Relaxed structures: RbNbOBr4

In RbNbOBr4, one Rb atom in 4 was replaced by K, Sr or Ba. All runs used one cell of 28 atoms, in which the atoms and the lattice relaxed.

RbNbOBr4 (C2), relaxed in r2SCAN+D3(BJ):
{"group": "C2", "cell": {"a": 13.169, "b": 4.047, "c": 7.856, "beta": 108.12}, "sites": [["Br", "4c", 0.1411, 0.4952, 0.3432], ["Br", "4c", 0.147, 0.4969, 0.8015], ["Nb", "2b", 0, 0.5696, 0.5], ["O", "2b", 0, 0.0024, 0.5], ["Rb", "2a", 0, 0.0006, 0]]}

RbNbOBr4 (C2), relaxed in rVV10:
{"group": "C2", "cell": {"a": 13.07, "b": 4.055, "c": 7.862, "beta": 108.27}, "sites": [["Br", "4c", 0.1444, 0.4957, 0.3421], ["Br", "4c", 0.1505, 0.4969, 0.8062], ["Nb", "2b", 0, 0.5652, 0.5], ["O", "2b", 0, 0.0054, 0.5], ["Rb", "2a", 0, 0.0009, 0]]}

RbNbOBr4 (C2), relaxed in r2SCAN+rVV10:
{"group": "C2", "cell": {"a": 13.089, "b": 4.034, "c": 7.832, "beta": 108.15}, "sites": [["Br", "4c", 0.142, 0.4952, 0.3429], ["Br", "4c", 0.148, 0.4968, 0.8026], ["Nb", "2b", 0, 0.5685, 0.5], ["O", "2b", 0, 0.0037, 0.5], ["Rb", "2a", 0, 0.0005, 0]]}

RbNbOBr4 (C2), relaxed in HSE06+D3(BJ):
{"group": "C2", "cell": {"a": 12.88, "b": 4.022, "c": 7.791, "beta": 108.47}, "sites": [["Br", "4c", 0.1428, 0.4949, 0.3436], ["Br", "4c", 0.1499, 0.4966, 0.8031], ["Nb", "2b", 0, 0.5712, 0.5], ["O", "2b", 0, 0.0024, 0.5], ["Rb", "2a", 0, 0.0003, 0]]}

K substituting for Rb in RbNbOBr4 (C2), 1 in 4, relaxed in r2SCAN+D3(BJ):
28
Lattice="0 8.0818 0 2.2873 -4.0409 -7.4277 -13.1845 0 0.1722" pbc="T T T"
Br -0.099 -2.033 -5.946
Br -6.68 0.028 -5.86
Br -0.09 2.008 -5.937
Br -6.679 3.986 -5.86
Br -3.235 3.971 -4.851
Br -3.232 0.032 -4.849
Br -9.818 -2.039 -4.744
Br -9.808 2.001 -4.728
O -5.432 -2.01 -3.668
Nb 1.14 -1.742 -3.718
O 1.143 0.011 -3.715
O 1.145 4.052 -3.713
Nb -5.451 0.279 -3.622
O -5.465 2.031 -3.587
Nb -5.447 4.32 -3.633
Nb -12.037 2.299 -3.537
Br -1.08 2.002 -2.511
Br -1.089 6.042 -2.527
Br -7.662 -0.07 -2.404
Br -7.665 4.073 -2.407
Br -4.219 -0.055 -1.395
Br -4.217 4.069 -1.396
Br -10.798 2.008 -1.309
Br -10.808 6.049 -1.318
Rb 0 4.048 0
Rb 0 8.081 0
Rb -6.592 2.024 0.086
K -6.592 6.063 0.086

K substituting for Rb in RbNbOBr4 (C2), 1 in 4, relaxed in rVV10:
28
Lattice="0 8.0971 0 2.2884 -4.0486 -7.4366 -13.099 0 0.2008" pbc="T T T"
Br -0.12 -2.038 -5.982
Br -0.108 2.012 -5.973
Br -6.656 0.028 -5.882
Br -6.654 3.994 -5.883
Br -3.156 0.034 -4.853
Br -3.158 3.981 -4.857
Br -9.698 -2.039 -4.735
Br -9.687 2.008 -4.717
O -5.389 -2.002 -3.657
Nb 1.14 -1.763 -3.723
O 1.143 0.023 -3.72
Nb -5.407 0.261 -3.612
O -5.421 2.047 -3.578
Nb -5.403 4.31 -3.623
Nb -11.95 2.285 -3.512
O -11.953 4.072 -3.516
Br -1.112 2.009 -2.5
Br -1.123 6.057 -2.519
Br -7.652 -0.067 -2.379
Br -7.655 4.083 -2.382
Br -4.156 -0.055 -1.353
Br -4.154 4.077 -1.354
Br -10.69 2.011 -1.254
Br -10.702 6.061 -1.263
Rb 0 0 0
Rb 0 4.058 0
Rb -6.549 2.029 0.1
K -6.549 6.075 0.1

K substituting for Rb in RbNbOBr4 (C2), 1 in 4, relaxed in r2SCAN+rVV10:
28
Lattice="0 8.0569 0 2.2783 -4.0285 -7.4064 -13.1118 0 0.1782" pbc="T T T"
Br -0.106 -2.027 -5.936
Br -0.095 2.002 -5.927
Br -6.65 0.027 -5.847
Br -6.648 3.974 -5.847
Br -3.199 0.032 -4.834
Br -3.202 3.959 -4.837
Br -9.749 -2.032 -4.728
Br -9.739 1.995 -4.711
O -5.4 -1.999 -3.654
Nb 1.135 -1.741 -3.708
O 1.138 0.016 -3.704
Nb -5.419 0.274 -3.609
O -5.433 2.029 -3.574
Nb -5.415 4.302 -3.62
Nb -11.969 2.288 -3.52
O -11.972 4.044 -3.524
Br -1.085 1.996 -2.5
Br -1.095 6.024 -2.517
Br -7.631 -0.069 -2.391
Br -7.634 4.06 -2.394
Br -4.186 -0.054 -1.381
Br -4.184 4.056 -1.382
Br -10.728 2.001 -1.292
Br -10.738 6.03 -1.301
Rb 0 4.036 0
Rb 0 8.056 0
Rb -6.556 2.017 0.089
K -6.556 6.044 0.089

K substituting for Rb in RbNbOBr4 (C2), 1 in 4, relaxed in HSE06+D3(BJ):
28
Lattice="0 8.032 0 2.2698 -4.016 -7.362 -12.8952 0 0.2288" pbc="T T T"
Br -0.103 -2.022 -5.896
Br -0.092 1.995 -5.887
Br -6.539 0.025 -5.781
Br -6.537 3.962 -5.782
Br -3.116 0.03 -4.783
Br -3.119 3.946 -4.786
Br -9.557 -2.027 -4.652
Br -9.547 1.988 -4.633
Nb 1.131 -1.725 -3.686
O 1.134 0.011 -3.682
O -5.296 -1.998 -3.606
Nb -5.315 0.283 -3.561
Nb -5.311 4.299 -3.572
O -5.329 2.018 -3.527
O -11.759 4.027 -3.451
Nb -11.756 2.291 -3.447
Br -1.068 1.989 -2.481
Br -1.079 6.004 -2.501
Br -7.506 -0.07 -2.348
Br -7.509 4.046 -2.35
Br -4.088 -0.054 -1.352
Br -4.087 4.041 -1.352
Br -10.523 1.994 -1.237
Br -10.534 6.011 -1.246
Rb 0 4.023 0
Rb 0 8.029 0
Rb -6.448 2.01 0.114
K -6.448 6.024 0.114

Sr substituting for Rb in RbNbOBr4 (C2), 1 in 4, spin-polarized, relaxed in r2SCAN+D3(BJ):
28
Lattice="0 8.089 0 2.2231 -4.0445 -7.2543 -13.2368 0 0.0386" pbc="T T T"
Br -0.141 -2.038 -5.86
Br -6.705 0.133 -5.897
Br -6.707 3.896 -5.899
Br -0.112 2.006 -5.839
Br -3.271 0.132 -4.882
Br -3.273 3.889 -4.884
Br -9.892 -2.042 -4.772
Br -9.871 2.001 -4.734
O -5.471 -2.011 -3.724
Nb 1.102 -1.747 -3.643
O 1.109 0.007 -3.631
Nb -5.512 0.273 -3.587
Nb -12.115 2.298 -3.573
O -12.123 4.052 -3.585
Nb -5.502 4.318 -3.628
O -5.543 2.034 -3.491
Br -1.143 6.046 -2.481
Br -1.122 2.003 -2.444
Br -7.741 -0.155 -2.332
Br -7.742 4.177 -2.334
Br -10.872 2.006 -1.355
Br -10.901 6.051 -1.377
Br -4.306 -0.149 -1.317
Br -4.308 4.177 -1.318
Rb -6.618 2.025 0.019
Rb 0 4.056 0
Sr -6.618 6.066 0.019
Rb 0 8.082 0

Sr substituting for Rb in RbNbOBr4 (C2), 1 in 4, spin-polarized, relaxed in rVV10:
28
Lattice="0 8.1018 0 2.2344 -4.0509 -7.2983 -13.1473 0 0.0869" pbc="T T T"
Br -0.16 -2.041 -5.92
Br -6.674 0.125 -5.924
Br -0.12 2.011 -5.892
Br -6.674 3.909 -5.928
Br -3.191 0.127 -4.894
Br -3.191 3.902 -4.898
Br -9.766 -2.043 -4.767
Br -9.739 2.006 -4.72
O -5.422 -2 -3.715
Nb 1.104 -1.768 -3.669
O 1.114 0.02 -3.654
Nb -5.462 0.257 -3.586
O -12.027 4.071 -3.557
Nb -5.451 4.308 -3.626
O -5.491 2.051 -3.497
Nb -12.017 2.283 -3.542
Br -1.174 6.057 -2.491
Br -1.147 2.008 -2.444
Br -7.722 -0.149 -2.313
Br -7.722 4.178 -2.317
Br -4.239 -0.142 -1.284
Br -10.753 2.01 -1.292
Br -4.239 4.176 -1.287
Br -10.792 6.062 -1.319
Rb -6.574 2.03 0.043
Rb 0 4.065 0
Sr -6.574 6.075 0.043
Rb 0 8.095 0

Sr substituting for Rb in RbNbOBr4 (C2), 1 in 4, spin-polarized, relaxed in r2SCAN+rVV10:
28
Lattice="0 8.0582 0 2.2181 -4.0291 -7.2449 -13.1726 0 0.0491" pbc="T T T"
Br -0.146 -2.03 -5.858
Br -6.678 0.128 -5.887
Br -6.679 3.884 -5.889
Br -0.116 1.999 -5.834
Br -3.241 0.128 -4.871
Br -3.241 3.878 -4.874
Br -9.83 -2.034 -4.758
Br -9.808 1.994 -4.718
O -5.442 -1.997 -3.711
Nb 1.099 -1.745 -3.639
O 1.107 0.013 -3.626
Nb -5.483 0.266 -3.578
Nb -12.053 2.284 -3.557
O -12.062 4.042 -3.569
Nb -5.472 4.295 -3.618
O -5.513 2.032 -3.485
Br -1.147 6.023 -2.478
Br -1.125 1.995 -2.438
Br -7.713 -0.151 -2.322
Br -7.713 4.157 -2.325
Br -10.839 6.028 -1.362
Br -4.275 -0.145 -1.307
Br -10.809 1.999 -1.338
Br -4.276 4.157 -1.309
Rb -6.586 2.017 0.025
Rb 0 4.041 0
Sr -6.586 6.042 0.025
Rb 0 8.05 0

Sr substituting for Rb in RbNbOBr4 (C2), 1 in 4, spin-polarized, relaxed in HSE06+D3(BJ):
28
Lattice="0 8.0172 0 2.2023 -4.0086 -7.1909 -12.9407 0 0.0909" pbc="T T T"
Br -0.146 -2.02 -5.816
Br -6.562 0.125 -5.823
Br -0.11 1.99 -5.788
Br -6.561 3.862 -5.822
Br -3.152 0.128 -4.818
Br -3.154 3.855 -4.82
Br -9.625 -2.024 -4.684
Br -9.6 1.983 -4.635
O -5.333 -1.992 -3.664
Nb 1.089 -1.727 -3.615
O 1.098 0.012 -3.601
Nb -5.364 4.277 -3.567
Nb -5.375 0.269 -3.533
Nb -11.828 2.282 -3.485
O -11.837 4.02 -3.499
O -5.406 2.016 -3.436
Br -1.138 5.992 -2.465
Br -1.113 1.985 -2.416
Br -7.585 -0.154 -2.28
Br -7.586 4.136 -2.281
Br -4.177 -0.146 -1.278
Br -10.592 1.988 -1.284
Br -4.176 4.134 -1.277
Br -10.628 5.998 -1.312
Rb -6.47 2.004 0.045
Rb 0 4.023 0
Sr -6.47 6.013 0.045
Rb 0 8.008 0

Ba substituting for Rb in RbNbOBr4 (C2), 1 in 4, spin-polarized, relaxed in r2SCAN+D3(BJ):
28
Lattice="0 8.1035 0 2.2594 -4.0517 -7.3605 -13.2145 0 0.1121" pbc="T T T"
Br -0.112 -2.041 -5.912
Br -6.699 0.062 -5.906
Br -0.103 2.011 -5.903
Br -6.701 3.973 -5.907
Br -3.229 0.052 -4.873
Br -3.228 3.973 -4.874
Br -9.856 -2.048 -4.761
Br -9.85 2.004 -4.743
O -5.464 -2.014 -3.674
Nb 1.126 -1.746 -3.69
O 1.129 0.006 -3.683
O 1.13 4.058 -3.678
Nb -5.48 0.275 -3.614
O -5.491 2.038 -3.574
Nb -12.081 2.306 -3.558
Nb -5.475 4.327 -3.635
Br -1.099 2.004 -2.487
Br -1.105 6.056 -2.506
Br -7.728 -0.079 -2.375
Br -7.726 4.104 -2.375
Br -4.254 -0.079 -1.341
Br -10.843 2.011 -1.337
Br -4.256 4.114 -1.342
Br -10.852 6.062 -1.346
Rb 0 4.058 0
Rb 0 8.1 0
Rb -6.607 2.027 0.056
Ba -6.607 6.078 0.056

Ba substituting for Rb in RbNbOBr4 (C2), 1 in 4, spin-polarized, relaxed in rVV10:
28
Lattice="0 8.1194 0 2.2685 -4.0597 -7.3945 -13.1207 0 0.1579" pbc="T T T"
Br -0.13 -2.044 -5.965
Br -0.115 2.014 -5.954
Br -6.668 0.055 -5.927
Br -6.669 3.987 -5.929
Br -3.148 0.046 -4.88
Br -3.146 3.99 -4.881
Br -9.725 -2.049 -4.753
Br -9.717 2.01 -4.732
O -5.415 -2.005 -3.662
Nb 1.128 -1.767 -3.71
O 1.133 0.019 -3.7
Nb -5.428 0.26 -3.608
O -5.437 2.055 -3.575
Nb -5.424 4.32 -3.628
Nb -11.981 2.293 -3.526
O -11.986 4.078 -3.537
Br -1.127 2.011 -2.483
Br -1.135 6.07 -2.505
Br -7.706 -0.07 -2.355
Br -7.704 4.105 -2.357
Br -4.183 -0.073 -1.307
Br -10.722 2.016 -1.271
Br -4.185 4.115 -1.31
Br -10.737 6.074 -1.282
Rb 0 4.067 0
Rb 0 8.116 0
Rb -6.56 2.032 0.079
Ba -6.56 6.09 0.079

Ba substituting for Rb in RbNbOBr4 (C2), 1 in 4, spin-polarized, relaxed in r2SCAN+rVV10:
28
Lattice="0 8.0755 0 2.2532 -4.0378 -7.3468 -13.1437 0 0.1226" pbc="T T T"
Br -0.117 -2.034 -5.906
Br -6.67 0.059 -5.893
Br -0.105 2.003 -5.897
Br -6.671 3.963 -5.895
Br -3.196 0.049 -4.861
Br -3.194 3.963 -4.861
Br -9.788 -2.041 -4.744
Br -9.781 1.997 -4.725
O -5.433 -2.001 -3.659
Nb 1.122 -1.745 -3.684
O 1.126 0.011 -3.676
O 1.127 4.049 -3.671
Nb -5.448 0.27 -3.601
O -5.458 2.037 -3.565
Nb -5.443 4.307 -3.623
Nb -12.012 2.293 -3.54
Br -1.103 1.997 -2.48
Br -1.11 6.035 -2.499
Br -7.696 -0.075 -2.363
Br -7.694 4.087 -2.364
Br -4.219 -0.075 -1.329
Br -10.773 2.004 -1.318
Br -4.221 4.097 -1.331
Br -10.785 6.04 -1.328
Rb 0 4.043 0
Rb 0 8.071 0
Rb -6.572 2.02 0.061
Ba -6.572 6.056 0.061

Ba substituting for Rb in RbNbOBr4 (C2), 1 in 4, spin-polarized, relaxed in HSE06+D3(BJ):
28
Lattice="0 8.0441 0 2.2377 -4.0221 -7.2898 -12.9116 0 0.1652" pbc="T T T"
Br -0.117 -2.027 -5.862
Br -6.553 0.061 -5.828
Br -0.099 1.995 -5.85
Br -6.554 3.942 -5.826
Br -3.107 0.051 -4.807
Br -3.107 3.943 -4.806
Br -9.583 -2.033 -4.667
Br -9.573 1.989 -4.643
Nb 1.113 -1.727 -3.658
O -5.324 -1.999 -3.613
O 1.118 0.008 -3.648
Nb -5.339 0.275 -3.555
Nb -5.335 4.297 -3.57
O -5.35 2.023 -3.512
Nb -11.787 2.295 -3.467
O -11.792 4.03 -3.476
Br -1.091 1.989 -2.458
Br -1.1 6.011 -2.481
Br -7.567 -0.079 -2.319
Br -7.567 4.073 -2.317
Br -4.12 -0.08 -1.298
Br -10.556 1.995 -1.262
Br -4.121 4.083 -1.297
Br -10.574 6.017 -1.275
Rb 0 4.029 0
Rb 0 8.039 0
Rb -6.456 2.009 0.083
Ba -6.456 6.035 0.083
